Relaxed structures from a DFT study of AsH3 adsorbed on chlorinated monoclinic HfO2(-111), with 2.3 terminal Cl and 6.9 bridging Cl per nm²

They can include metastable forms and reference structures, such as a clean host or a free molecule. Learned potentials proposed many of the starting structures, and made any amorphous part.

A slab (AsCl24H3Hf36O60), relaxed in r2SCAN+rVV10 with the first 42 atoms held:
124
Lattice="11.8704 0 0 -4.9449 11.0328 0 0 0 28" pbc="T T F"
Cl 4.511 2.11 5
Cl -1.092 5.788 5.001
Cl 5.171 9.465 5
Cl -0.351 2.509 5.469
Cl 5.913 6.187 5.468
Cl 0.31 9.863 5.469
Cl 7.944 3.608 5.684
Cl 2.34 7.286 5.684
Cl -3.265 10.963 5.684
Cl 7.888 0.628 5.99
Cl 2.283 4.305 5.99
Cl -3.322 7.982 5.99
O 10.39 0.469 7.192
Hf 9.594 2.335 7.177
O 4.785 4.146 7.191
Hf 3.989 6.012 7.177
O -0.821 7.824 7.192
Hf -1.616 9.69 7.177
Hf 3.752 2.41 7.281
Hf -1.853 6.087 7.281
Hf 4.412 9.765 7.281
O 4.139 0.48 7.472
O -1.466 4.158 7.473
O 4.799 7.835 7.473
Hf 6.124 0.074 7.667
Hf 0.519 3.752 7.667
Hf 6.784 7.429 7.666
O 1.78 2.051 7.759
O 8.045 5.729 7.76
O 2.44 9.406 7.759
Hf 0.452 0.42 7.875
Hf 6.717 4.098 7.874
Hf 1.112 7.775 7.874
O 5.896 2.092 8.122
O 0.29 5.77 8.122
O 6.556 9.447 8.122
O -0.585 2.196 8.509
O 5.681 5.873 8.509
O 0.076 9.551 8.509
O 8.383 2.891 8.671
O 2.777 6.569 8.671
O -2.828 10.246 8.671
O 3.76 2.921 9.389
O -1.845 6.599 9.388
O 4.42 10.276 9.387
O 6.624 0.19 9.748
O 1.02 3.868 9.748
O 7.283 7.545 9.747
O 0.229 0.289 9.985
O 6.494 3.967 9.985
O 0.889 7.644 9.986
Hf 5.439 2.032 10.283
Hf -0.167 5.71 10.284
Hf 6.099 9.387 10.283
O 4.192 0.409 10.45
O -1.413 4.087 10.45
O 4.851 7.764 10.451
Hf -0.273 2.315 10.623
Hf 5.992 5.992 10.622
Hf 0.386 9.671 10.624
Hf 8.528 3.478 10.666
Hf 2.922 7.154 10.667
Hf -2.683 10.833 10.667
O 9.672 1.692 10.829
O 4.067 5.368 10.829
O -1.538 9.047 10.829
Hf 8.43 0.061 10.98
Hf 2.823 3.738 10.982
Hf -2.781 7.417 10.981
O 1.755 1.819 11.296
O 8.02 5.498 11.294
O 2.413 9.175 11.296
O 7.239 1.91 11.514
O 1.633 5.585 11.518
O -3.971 9.264 11.514
O 4.496 2.839 11.886
O -1.108 6.521 11.884
O 5.156 10.196 11.882
O -0.122 2.906 12.643
O 6.142 6.583 12.642
O 0.533 10.261 12.645
O 8.847 3.588 12.749
O 3.239 7.262 12.751
O -2.364 10.942 12.751
O 7.976 0.002 13.143
O 2.372 3.676 13.147
O -3.234 7.357 13.145
Hf 1.547 1.676 13.414
Hf 7.813 5.357 13.411
Hf 2.205 9.033 13.413
O 0.204 0.059 13.502
O 6.474 3.74 13.501
O 0.868 7.412 13.509
Hf 7.733 2.024 13.566
Hf 2.127 5.699 13.572
Hf -3.48 9.378 13.569
O 9.716 1.623 13.809
O 4.112 5.298 13.811
O -1.494 8.978 13.811
Hf 4.502 3.366 13.988
Hf -1.105 7.048 13.993
Hf 5.158 10.725 13.99
O 3.46 1.627 14.128
Hf -1.354 3.444 14.137
O -2.142 5.308 14.117
Hf 4.91 7.121 14.135
O 4.121 8.984 14.113
Hf -0.693 10.798 14.146
Cl 5.991 1.471 15.251
Cl 0.381 5.143 15.267
Cl 6.64 8.819 15.261
Cl 0.311 2.166 15.608
Cl 6.579 5.844 15.605
Cl 0.98 9.527 15.606
Cl 8.59 3.26 15.811
Cl 2.986 6.936 15.812
Cl -2.648 10.604 15.796
Cl 3.789 3.671 16.29
Cl -1.814 7.345 16.292
Cl 4.441 11.019 16.287
As 4.362 0.869 18.543
H 2.946 1.353 18.766
H 4.95 2.047 19.291
H 4.337 0.006 19.79

A slab (AsCl24H3Hf36O60), relaxed in r2SCAN+rVV10 with the first 42 atoms held:
124
Lattice="11.8704 0 0 -4.9449 11.0328 0 0 0 28" pbc="T T F"
Cl 4.511 2.11 5
Cl -1.092 5.788 5.001
Cl 5.171 9.465 5
Cl -0.351 2.509 5.469
Cl 5.913 6.187 5.468
Cl 0.31 9.863 5.469
Cl 7.944 3.608 5.684
Cl 2.34 7.286 5.684
Cl -3.265 10.963 5.684
Cl 7.888 0.628 5.99
Cl 2.283 4.305 5.99
Cl -3.322 7.982 5.99
O 10.39 0.469 7.192
Hf 9.594 2.335 7.177
O 4.785 4.146 7.191
Hf 3.989 6.012 7.177
O -0.821 7.824 7.192
Hf -1.616 9.69 7.177
Hf 3.752 2.41 7.281
Hf -1.853 6.087 7.281
Hf 4.412 9.765 7.281
O 4.139 0.48 7.472
O -1.466 4.158 7.473
O 4.799 7.835 7.473
Hf 6.124 0.074 7.667
Hf 0.519 3.752 7.667
Hf 6.784 7.429 7.666
O 1.78 2.051 7.759
O 8.045 5.729 7.76
O 2.44 9.406 7.759
Hf 0.452 0.42 7.875
Hf 6.717 4.098 7.874
Hf 1.112 7.775 7.874
O 5.896 2.092 8.122
O 0.29 5.77 8.122
O 6.556 9.447 8.122
O -0.585 2.196 8.509
O 5.681 5.873 8.509
O 0.076 9.551 8.509
O 8.383 2.891 8.671
O 2.777 6.569 8.671
O -2.828 10.246 8.671
O 3.76 2.922 9.389
O -1.845 6.599 9.388
O 4.42 10.276 9.387
O 6.624 0.19 9.748
O 1.02 3.868 9.747
O 7.284 7.545 9.747
O 0.229 0.289 9.985
O 6.495 3.967 9.985
O 0.889 7.644 9.985
Hf 5.439 2.032 10.283
Hf -0.166 5.71 10.284
Hf 6.098 9.387 10.282
O 4.192 0.409 10.449
O -1.413 4.087 10.45
O 4.851 7.764 10.45
Hf -0.273 2.315 10.623
Hf 5.992 5.992 10.622
Hf 0.387 9.671 10.624
Hf 8.528 3.478 10.666
Hf 2.922 7.154 10.667
Hf -2.682 10.833 10.667
O 9.672 1.692 10.828
O 4.067 5.368 10.829
O -1.538 9.047 10.829
Hf 8.43 0.061 10.98
Hf 2.824 3.738 10.982
Hf -2.781 7.417 10.98
O 1.755 1.819 11.296
O 8.02 5.498 11.294
O 2.413 9.175 11.295
O 7.239 1.91 11.514
O 1.633 5.584 11.517
O -3.972 9.264 11.513
O 4.496 2.839 11.885
O -1.108 6.52 11.883
O 5.156 10.197 11.881
O -0.122 2.905 12.642
O 6.143 6.584 12.641
O 0.533 10.261 12.645
O 8.847 3.588 12.749
O 3.238 7.262 12.75
O -2.364 10.941 12.751
O 7.976 0.001 13.142
O 2.371 3.676 13.147
O -3.234 7.356 13.144
Hf 1.547 1.675 13.412
Hf 7.813 5.356 13.411
Hf 2.205 9.033 13.411
O 0.204 0.059 13.502
O 6.474 3.739 13.502
O 0.867 7.411 13.508
Hf 7.732 2.024 13.566
Hf 2.127 5.698 13.571
Hf -3.481 9.378 13.568
O 9.716 1.623 13.808
O 4.112 5.298 13.807
O -1.495 8.978 13.812
Hf 4.501 3.366 13.991
Hf -1.105 7.048 13.993
Hf 5.157 10.724 13.989
O 3.46 1.627 14.126
Hf -1.354 3.444 14.136
O -2.142 5.308 14.117
Hf 4.91 7.12 14.134
O 4.121 8.983 14.111
Hf -0.693 10.797 14.146
Cl 5.991 1.47 15.253
Cl 0.381 5.143 15.266
Cl 6.64 8.818 15.26
Cl 0.312 2.166 15.607
Cl 6.579 5.843 15.604
Cl 0.982 9.524 15.604
Cl 8.592 3.259 15.81
Cl 2.986 6.934 15.81
Cl -2.649 10.603 15.798
Cl 3.791 3.669 16.292
Cl -1.811 7.345 16.294
Cl 4.441 11.018 16.286
As 4.317 0.628 18.528
H 2.947 1.241 18.723
H -0.988 10.439 19.35
H 4.882 1.35 19.734

A slab (AsCl24H3Hf36O60), relaxed in r2SCAN+rVV10 with the first 42 atoms held:
124
Lattice="11.8704 0 0 -4.9449 11.0328 0 0 0 28" pbc="T T F"
Cl 4.511 2.11 5
Cl -1.092 5.788 5.001
Cl 5.171 9.465 5
Cl -0.351 2.509 5.469
Cl 5.913 6.187 5.468
Cl 0.31 9.863 5.469
Cl 7.944 3.608 5.684
Cl 2.34 7.286 5.684
Cl -3.265 10.963 5.684
Cl 7.888 0.628 5.99
Cl 2.283 4.305 5.99
Cl -3.322 7.982 5.99
O 10.39 0.469 7.192
Hf 9.594 2.335 7.177
O 4.785 4.146 7.191
Hf 3.989 6.012 7.177
O -0.821 7.824 7.192
Hf -1.616 9.69 7.177
Hf 3.752 2.41 7.281
Hf -1.853 6.087 7.281
Hf 4.412 9.765 7.281
O 4.139 0.48 7.472
O -1.466 4.158 7.473
O 4.799 7.835 7.473
Hf 6.124 0.074 7.667
Hf 0.519 3.752 7.667
Hf 6.784 7.429 7.666
O 1.78 2.051 7.759
O 8.045 5.729 7.76
O 2.44 9.406 7.759
Hf 0.452 0.42 7.875
Hf 6.717 4.098 7.874
Hf 1.112 7.775 7.874
O 5.896 2.092 8.122
O 0.29 5.77 8.122
O 6.556 9.447 8.122
O -0.585 2.196 8.509
O 5.681 5.873 8.509
O 0.076 9.551 8.509
O 8.383 2.891 8.671
O 2.777 6.569 8.671
O -2.828 10.246 8.671
O 3.76 2.921 9.389
O -1.846 6.599 9.389
O 4.42 10.276 9.387
O 6.624 0.19 9.748
O 1.02 3.868 9.748
O 7.283 7.545 9.747
O 0.229 0.289 9.985
O 6.495 3.967 9.985
O 0.889 7.644 9.986
Hf 5.439 2.032 10.283
Hf -0.167 5.71 10.284
Hf 6.099 9.387 10.283
O 4.192 0.409 10.45
O -1.413 4.087 10.45
O 4.851 7.764 10.451
Hf -0.273 2.315 10.623
Hf 5.992 5.993 10.622
Hf 0.387 9.671 10.624
Hf 8.528 3.478 10.666
Hf 2.922 7.154 10.667
Hf -2.683 10.832 10.667
O 9.672 1.692 10.829
O 4.067 5.368 10.829
O -1.538 9.047 10.829
Hf 8.43 0.061 10.98
Hf 2.823 3.738 10.982
Hf -2.781 7.417 10.981
O 1.755 1.82 11.296
O 8.02 5.498 11.294
O 2.413 9.175 11.296
O 7.239 1.91 11.514
O 1.633 5.585 11.518
O -3.972 9.264 11.514
O 4.496 2.84 11.885
O -1.108 6.521 11.884
O 5.156 10.197 11.882
O -0.122 2.906 12.643
O 6.142 6.584 12.642
O 0.534 10.261 12.645
O 8.848 3.589 12.749
O 3.238 7.262 12.751
O -2.364 10.942 12.751
O 7.976 0.002 13.143
O 2.372 3.676 13.147
O -3.234 7.357 13.145
Hf 1.547 1.676 13.413
Hf 7.813 5.357 13.411
Hf 2.205 9.034 13.413
O 0.205 0.059 13.502
O 6.474 3.74 13.501
O 0.868 7.412 13.509
Hf 7.733 2.024 13.565
Hf 2.127 5.699 13.572
Hf -3.48 9.378 13.57
O 9.717 1.624 13.809
O 4.111 5.298 13.81
O -1.494 8.978 13.811
Hf 4.502 3.366 13.988
Hf -1.105 7.048 13.993
Hf 5.158 10.725 13.989
O 3.461 1.628 14.127
Hf -1.353 3.444 14.137
O -2.141 5.308 14.117
Hf 4.91 7.121 14.135
O 4.121 8.984 14.113
Hf -0.693 10.798 14.146
Cl 5.991 1.471 15.251
Cl 0.381 5.144 15.267
Cl 6.64 8.819 15.261
Cl 0.313 2.167 15.608
Cl 6.579 5.844 15.605
Cl 0.98 9.527 15.606
Cl 8.591 3.26 15.811
Cl 2.986 6.936 15.812
Cl -2.646 10.605 15.797
Cl 3.79 3.67 16.291
Cl -1.816 7.345 16.291
Cl 4.442 11.019 16.287
As 4.393 0.883 18.55
H 2.98 1.366 18.797
H 4.992 2.086 19.247
H 4.404 0.059 19.823

A slab (AsCl24H3Hf36O60), relaxed in r2SCAN+rVV10 with the first 42 atoms held:
124
Lattice="11.8704 0 0 -4.9449 11.0328 0 0 0 28" pbc="T T F"
Cl 4.511 2.11 5
Cl -1.092 5.788 5.001
Cl 5.171 9.465 5
Cl -0.351 2.509 5.469
Cl 5.913 6.187 5.468
Cl 0.31 9.863 5.469
Cl 7.944 3.608 5.684
Cl 2.34 7.286 5.684
Cl -3.265 10.963 5.684
Cl 7.888 0.628 5.99
Cl 2.283 4.305 5.99
Cl -3.322 7.982 5.99
O 10.39 0.469 7.192
Hf 9.594 2.335 7.177
O 4.785 4.146 7.191
Hf 3.989 6.012 7.177
O -0.821 7.824 7.192
Hf -1.616 9.69 7.177
Hf 3.752 2.41 7.281
Hf -1.853 6.087 7.281
Hf 4.412 9.765 7.281
O 4.139 0.48 7.472
O -1.466 4.158 7.473
O 4.799 7.835 7.473
Hf 6.124 0.074 7.667
Hf 0.519 3.752 7.667
Hf 6.784 7.429 7.666
O 1.78 2.051 7.759
O 8.045 5.729 7.76
O 2.44 9.406 7.759
Hf 0.452 0.42 7.875
Hf 6.717 4.098 7.874
Hf 1.112 7.775 7.874
O 5.896 2.092 8.122
O 0.29 5.77 8.122
O 6.556 9.447 8.122
O -0.585 2.196 8.509
O 5.681 5.873 8.509
O 0.076 9.551 8.509
O 8.383 2.891 8.671
O 2.777 6.569 8.671
O -2.828 10.246 8.671
O 3.76 2.922 9.388
O -1.846 6.599 9.388
O 4.42 10.276 9.389
O 6.625 0.19 9.748
O 1.018 3.868 9.747
O 7.284 7.545 9.747
O 0.229 0.289 9.985
O 6.495 3.966 9.986
O 0.889 7.645 9.985
Hf 5.438 2.033 10.284
Hf -0.167 5.71 10.283
Hf 6.099 9.387 10.283
O 4.192 0.409 10.45
O -1.414 4.087 10.451
O 4.852 7.764 10.45
Hf -0.273 2.315 10.622
Hf 5.992 5.993 10.624
Hf 0.388 9.67 10.623
Hf 8.527 3.477 10.667
Hf 2.922 7.155 10.667
Hf -2.682 10.834 10.666
O 9.672 1.69 10.829
O 4.067 5.369 10.829
O -1.538 9.047 10.829
Hf 8.428 0.061 10.982
Hf 2.824 3.74 10.981
Hf -2.781 7.416 10.98
O 1.755 1.821 11.294
O 8.018 5.497 11.296
O 2.415 9.175 11.296
O 7.238 1.907 11.518
O 1.634 5.587 11.514
O -3.971 9.265 11.514
O 4.497 2.843 11.884
O -1.109 6.519 11.882
O 5.156 10.195 11.885
O -0.123 2.906 12.642
O 6.139 6.584 12.645
O 0.538 10.261 12.643
O -2.363 10.944 12.749
O 8.844 3.584 12.751
O 3.241 7.264 12.751
O 2.371 3.679 13.145
O -3.234 7.357 13.143
O 3.032 11.032 13.147
Hf 1.548 1.679 13.411
Hf 7.81 5.356 13.413
Hf 2.207 9.031 13.413
O 0.209 0.062 13.501
O 6.473 3.735 13.509
O 0.865 7.414 13.502
Hf 7.732 2.021 13.572
Hf 2.125 5.701 13.57
Hf -3.477 9.38 13.565
O 9.716 1.62 13.811
O 4.111 5.3 13.811
O -1.493 8.979 13.809
Hf 4.5 3.37 13.993
Hf -1.108 7.047 13.989
Hf 5.162 10.721 13.988
O 3.464 1.63 14.117
Hf -1.355 3.443 14.135
O -2.144 5.306 14.113
Hf 4.912 7.12 14.146
O 4.121 8.983 14.126
Hf -0.693 10.8 14.137
Cl 5.986 1.466 15.267
Cl 0.375 5.142 15.261
Cl 6.651 8.826 15.251
Cl 0.313 2.167 15.605
Cl 6.585 5.849 15.606
Cl 0.972 9.522 15.608
Cl 8.591 3.259 15.812
Cl 2.959 6.927 15.797
Cl -2.62 10.615 15.81
Cl 3.789 3.668 16.291
Cl -1.824 7.342 16.287
Cl 4.449 11.025 16.291
As 5.057 8.233 18.55
H 3.643 8.71 18.806
H 5.655 9.433 19.255
H 5.075 7.398 19.816
